Relaxed structures from a DFT study of these cases:
- H in place of one Ir atom in the top plane of the Ir(111) surface; H sits at the side of the vacancy
- H in place of one Ir atom 2.2 Å below the Ir(111) surface; H sits at the side of the vacancy
- H in place of one Ir atom 4.4 Å below the Ir(111) surface; H sits at the side of the vacancy

They can include metastable forms, forms that only their symmetry keeps from distorting, and reference structures, such as a clean host or a free molecule. Many lattices were held, and may come from another functional. Learned potentials proposed many of the starting structures, and made any amorphous part.

A slab (1 H and 53 Ir atoms), relaxed in rev-vdW-DF2 with the first 18 atoms held:
54
Lattice="8.1915 0 0 -4.0958 7.0941 0 0 0 24.6" pbc="T T F"
Ir 1.365 0.788 5.5
Ir 4.096 0.788 5.5
Ir 6.826 0.788 5.5
Ir 0 3.153 5.5
Ir 2.731 3.153 5.5
Ir 5.461 3.153 5.5
Ir -1.365 5.518 5.5
Ir 1.365 5.518 5.5
Ir 4.096 5.518 5.5
Ir 0 0 7.73
Ir 2.731 0 7.73
Ir 5.461 0 7.73
Ir -1.365 2.365 7.73
Ir 1.365 2.365 7.73
Ir 4.096 2.365 7.73
Ir -2.73 4.729 7.73
Ir 0 4.729 7.73
Ir 2.73 4.729 7.73
Ir 0.002 1.573 9.934
Ir 2.732 1.576 9.939
Ir 5.46 1.574 9.933
Ir 1.37 3.941 9.934
Ir 4.094 3.94 9.933
Ir -2.731 6.308 9.933
Ir 0.002 6.309 9.933
Ir 2.731 6.306 9.937
Ir -1.365 3.942 9.97
Ir 1.365 0.786 12.172
Ir 4.099 0.787 12.17
Ir 6.826 0.794 12.168
Ir 0.013 3.146 12.16
Ir 5.457 3.148 12.175
Ir 2.733 3.155 12.171
Ir -1.363 5.525 12.175
Ir 1.361 5.516 12.168
Ir 4.098 5.517 12.164
Ir 0.011 0.012 14.387
Ir 2.731 0.039 14.419
Ir 5.442 0.012 14.393
Ir 1.397 2.347 14.419
Ir 4.062 2.347 14.419
Ir -1.367 2.378 14.362
Ir -2.724 4.726 14.359
Ir -0.011 4.726 14.362
Ir 2.726 4.715 14.387
Ir -0.027 1.581 16.536
Ir 1.349 3.963 16.536
Ir 4.107 3.984 16.536
Ir -2.761 6.276 16.536
Ir 5.502 1.587 16.568
Ir -1.378 3.949 16.553
Ir 0.012 6.266 16.568
Ir 2.743 6.3 16.591
H 4.194 0.732 17.468

A slab (1 H and 53 Ir atoms), relaxed in rev-vdW-DF2 with the first 18 atoms held:
54
Lattice="8.1915 0 0 -4.0958 7.0941 0 0 0 24.6" pbc="T T F"
Ir 1.365 0.788 5.5
Ir 4.096 0.788 5.5
Ir 6.826 0.788 5.5
Ir 0 3.153 5.5
Ir 2.731 3.153 5.5
Ir 5.461 3.153 5.5
Ir -1.365 5.518 5.5
Ir 1.365 5.518 5.5
Ir 4.096 5.518 5.5
Ir 0 0 7.73
Ir 2.731 0 7.73
Ir 5.461 0 7.73
Ir -1.365 2.365 7.73
Ir 1.365 2.365 7.73
Ir 4.096 2.365 7.73
Ir -2.73 4.729 7.73
Ir 0 4.729 7.73
Ir 2.73 4.729 7.73
Ir 0.002 1.576 9.937
Ir 2.731 1.575 9.941
Ir 5.459 1.576 9.937
Ir 1.369 3.94 9.932
Ir 4.092 3.94 9.932
Ir -2.731 6.309 9.933
Ir 0.001 6.309 9.933
Ir 2.73 6.304 9.935
Ir -1.365 3.941 9.969
Ir 1.363 0.786 12.171
Ir 4.098 0.786 12.171
Ir 6.826 0.794 12.167
Ir 0.008 3.145 12.172
Ir 5.453 3.145 12.172
Ir 2.73 3.156 12.17
Ir -1.365 5.523 12.174
Ir 1.364 5.516 12.162
Ir 4.097 5.516 12.162
Ir 0.017 0.008 14.385
Ir 2.73 0.029 14.403
Ir 5.444 0.009 14.386
Ir 1.402 2.344 14.427
Ir 4.059 2.344 14.427
Ir -1.365 2.384 14.365
Ir -2.722 4.728 14.359
Ir -0.009 4.728 14.359
Ir 2.73 4.712 14.38
Ir -0.042 1.58 16.537
Ir 5.503 1.581 16.537
Ir 1.348 3.974 16.535
Ir 4.113 3.974 16.535
Ir -1.365 3.935 16.551
Ir -2.778 6.296 16.572
Ir 0.048 6.296 16.573
Ir 2.73 6.305 16.584
H -1.366 6.924 17.49

A slab (1 H and 53 Ir atoms), relaxed in rev-vdW-DF2 with the first 18 atoms held:
54
Lattice="8.1915 0 0 -4.0958 7.0941 0 0 0 24.6" pbc="T T F"
Ir 1.365 0.788 5.5
Ir 4.096 0.788 5.5
Ir 6.826 0.788 5.5
Ir 0 3.153 5.5
Ir 2.731 3.153 5.5
Ir 5.461 3.153 5.5
Ir -1.365 5.518 5.5
Ir 1.365 5.518 5.5
Ir 4.096 5.518 5.5
Ir 0 0 7.73
Ir 2.731 0 7.73
Ir 5.461 0 7.73
Ir -1.365 2.365 7.73
Ir 1.365 2.365 7.73
Ir 4.096 2.365 7.73
Ir -2.73 4.729 7.73
Ir 0 4.729 7.73
Ir 2.73 4.729 7.73
Ir -0.009 1.571 9.938
Ir 2.74 1.571 9.938
Ir 5.461 1.574 9.937
Ir -1.363 3.939 9.937
Ir 4.094 3.94 9.936
Ir 1.366 3.951 9.938
Ir -2.73 6.307 9.936
Ir 0.001 6.306 9.937
Ir 2.729 6.306 9.937
Ir 1.365 0.79 12.162
Ir 4.114 0.777 12.193
Ir 6.808 0.777 12.193
Ir 5.461 3.136 12.167
Ir 0.002 3.151 12.162
Ir 2.729 3.151 12.162
Ir -1.351 5.525 12.166
Ir 1.365 5.539 12.194
Ir 4.082 5.525 12.166
Ir 1.366 2.364 14.347
Ir 2.754 0.002 14.362
Ir 8.169 0.002 14.361
Ir 4.105 2.342 14.362
Ir 6.819 2.341 14.362
Ir -2.73 4.728 14.389
Ir 0.015 4.747 14.362
Ir 2.716 4.747 14.362
H 1.365 7.093 15.583
Ir -0.012 1.567 16.524
Ir 2.743 1.567 16.525
Ir 5.462 1.588 16.503
Ir -1.355 3.934 16.538
Ir 4.086 3.934 16.537
Ir 1.366 3.953 16.524
Ir -2.73 6.315 16.537
Ir -0.011 6.298 16.503
Ir 2.742 6.298 16.503

A slab (1 H and 53 Ir atoms), relaxed in rev-vdW-DF2 with the first 18 atoms held:
54
Lattice="8.1915 0 0 -4.0958 7.0941 0 0 0 24.6" pbc="T T F"
Ir 1.365 0.788 5.5
Ir 4.096 0.788 5.5
Ir 6.826 0.788 5.5
Ir 0 3.153 5.5
Ir 2.731 3.153 5.5
Ir 5.461 3.153 5.5
Ir -1.365 5.518 5.5
Ir 1.365 5.518 5.5
Ir 4.096 5.518 5.5
Ir 0 0 7.73
Ir 2.731 0 7.73
Ir 5.461 0 7.73
Ir -1.365 2.365 7.73
Ir 1.365 2.365 7.73
Ir 4.096 2.365 7.73
Ir -2.73 4.729 7.73
Ir 0 4.729 7.73
Ir 2.73 4.729 7.73
Ir -0.004 1.574 9.926
Ir 2.735 1.574 9.926
Ir 5.461 1.575 9.94
Ir -1.367 3.942 9.937
Ir 1.365 3.946 9.926
Ir 4.097 3.942 9.937
Ir -2.73 6.304 9.937
Ir 0.002 6.307 9.94
Ir 2.729 6.307 9.94
Ir 1.365 0.79 12.155
Ir 4.073 0.802 12.197
Ir 6.849 0.802 12.197
Ir 5.461 3.146 12.172
Ir 0.001 3.152 12.155
Ir 2.729 3.152 12.155
Ir -1.359 5.521 12.172
Ir 1.365 5.491 12.197
Ir 4.09 5.521 12.172
H 5.461 0 13.135
Ir 1.365 2.365 14.341
Ir 2.743 0.001 14.385
Ir 8.179 0 14.385
Ir 4.102 2.355 14.385
Ir 6.819 2.355 14.385
Ir -2.73 4.73 14.401
Ir 0.006 4.742 14.385
Ir 2.725 4.741 14.385
Ir 5.461 1.517 16.456
Ir -0.008 1.573 16.533
Ir 2.738 1.573 16.533
Ir 1.366 3.951 16.533
Ir 0.052 6.337 16.456
Ir 2.678 6.336 16.456
Ir -1.359 3.938 16.556
Ir 4.089 3.938 16.556
Ir -2.73 6.314 16.556

A slab (1 H and 53 Ir atoms), relaxed in rev-vdW-DF2 with the first 18 atoms held:
54
Lattice="8.1915 0 0 -4.0958 7.0941 0 0 0 24.6" pbc="T T F"
Ir 1.365 0.788 5.5
Ir 4.096 0.788 5.5
Ir 6.826 0.788 5.5
Ir 0 3.153 5.5
Ir 2.731 3.153 5.5
Ir 5.461 3.153 5.5
Ir -1.365 5.518 5.5
Ir 1.365 5.518 5.5
Ir 4.096 5.518 5.5
Ir 0 0 7.73
Ir 2.731 0 7.73
Ir 5.461 0 7.73
Ir -1.365 2.365 7.73
Ir 1.365 2.365 7.73
Ir 4.096 2.365 7.73
Ir -2.73 4.729 7.73
Ir 0 4.729 7.73
Ir 2.73 4.729 7.73
Ir 0 1.572 9.935
Ir 2.739 1.566 9.938
Ir 5.474 1.569 9.933
Ir -1.359 3.947 9.948
Ir 1.356 3.947 9.942
Ir 4.109 3.939 9.938
Ir -2.701 6.289 9.925
Ir -0.002 6.298 9.948
Ir 2.734 6.308 9.935
H -2.405 6.119 11.794
Ir 1.388 0.811 12.171
Ir 4.1 0.776 12.156
Ir 6.83 0.786 12.159
Ir -0.026 3.194 12.154
Ir 2.726 3.155 12.155
Ir 5.474 3.155 12.155
Ir 1.318 5.52 12.154
Ir 4.088 5.486 12.171
Ir -0.031 4.748 14.345
Ir -1.364 2.377 14.354
Ir 1.366 2.369 14.361
Ir 4.094 2.366 14.36
Ir -2.695 4.741 14.352
Ir 2.727 4.726 14.361
Ir -4.08 7.085 14.362
Ir -1.358 7.058 14.352
Ir 1.355 7.086 14.354
Ir 0 1.578 16.537
Ir 2.73 1.586 16.532
Ir 5.463 1.577 16.536
Ir 1.375 3.936 16.537
Ir 4.087 3.938 16.532
Ir 2.73 6.306 16.536
Ir -1.364 3.946 16.556
Ir -2.722 6.302 16.554
Ir -0.003 6.304 16.556

A slab (1 H and 53 Ir atoms), relaxed in rev-vdW-DF2 with the first 18 atoms held:
54
Lattice="8.1915 0 0 -4.0958 7.0941 0 0 0 24.6" pbc="T T F"
Ir 1.365 0.788 5.5
Ir 4.096 0.788 5.5
Ir 6.826 0.788 5.5
Ir 0 3.153 5.5
Ir 2.731 3.153 5.5
Ir 5.461 3.153 5.5
Ir -1.365 5.518 5.5
Ir 1.365 5.518 5.5
Ir 4.096 5.518 5.5
Ir 0 0 7.73
Ir 2.731 0 7.73
Ir 5.461 0 7.73
Ir -1.365 2.365 7.73
Ir 1.365 2.365 7.73
Ir 4.096 2.365 7.73
Ir -2.73 4.729 7.73
Ir 0 4.729 7.73
Ir 2.73 4.729 7.73
Ir -0.003 1.575 9.93
Ir 2.731 1.561 9.934
Ir 5.464 1.575 9.931
Ir 1.352 3.947 9.94
Ir 4.109 3.947 9.94
Ir -2.719 6.293 9.945
Ir -0.011 6.293 9.944
Ir 2.731 6.314 9.931
Ir -1.365 3.961 9.953
Ir 1.335 0.783 12.14
Ir 4.125 0.783 12.141
Ir 6.826 0.79 12.157
Ir 2.731 3.148 12.154
Ir -0.021 3.197 12.155
Ir 5.482 3.198 12.154
Ir 1.36 5.504 12.151
Ir 4.101 5.504 12.151
H -1.362 6.725 12.475
Ir -1.366 2.379 14.35
Ir -2.706 4.737 14.348
Ir -0.025 4.737 14.348
Ir 1.366 2.365 14.359
Ir 4.095 2.365 14.359
Ir 2.73 4.723 14.359
Ir -4.089 7.083 14.357
Ir -1.365 7.054 14.38
Ir 1.359 7.083 14.357
Ir -0.003 1.577 16.534
Ir 2.731 1.594 16.542
Ir 5.465 1.577 16.534
Ir 1.374 3.934 16.535
Ir 4.089 3.934 16.534
Ir 2.731 6.303 16.539
Ir -1.364 3.949 16.552
Ir -2.73 6.301 16.553
Ir 0.002 6.301 16.553
